Relaxed surfaces of Tl2TiF6 (C2/m)

Miller indices refer to the conventional cell with roughly a = 6.8 Å, b = 7.5 Å, c = 6.7 Å, beta = 113.0°. A slab's termination, or an adsorbate's site, needn't be the most stable one. Unless it was free, the lattice is the bulk crystal's, which may come from another functional.

A (001) slab (18 F, 3 Ti and 6 Tl atoms), relaxed in r2SCAN:
27
Lattice="5.2678 0 0 -0.3627 5.2553 0 0 0 30.0701" pbc="T T F"
Tl 2.151 2.304 7.433
F 4.495 1.103 8.005
F 0.791 4.56 8.005
F 3.63 3.889 8.935
Ti 4.896 5.246 9.283
F 1.259 1.348 9.666
F 4.127 0.666 10.629
F 0.381 4.163 10.629
Tl 2.812 3.013 11.319
Tl 0.552 0.591 13.065
F 4.568 2.993 13.722
F 2.671 4.764 13.722
F 2.145 2.298 14.582
Ti 3.387 3.629 15.035
F 4.629 4.959 15.488
F 4.103 2.494 16.348
F 2.205 4.265 16.348
Tl 1.317 1.411 17.005
Tl 3.961 4.244 18.751
F 3.01 1.335 19.441
F 1.125 3.094 19.441
F 0.61 0.654 20.404
Ti 1.878 2.012 20.787
F 3.144 3.369 21.135
F 2.642 0.899 22.065
F 0.715 2.697 22.065
Tl 4.623 4.953 22.637
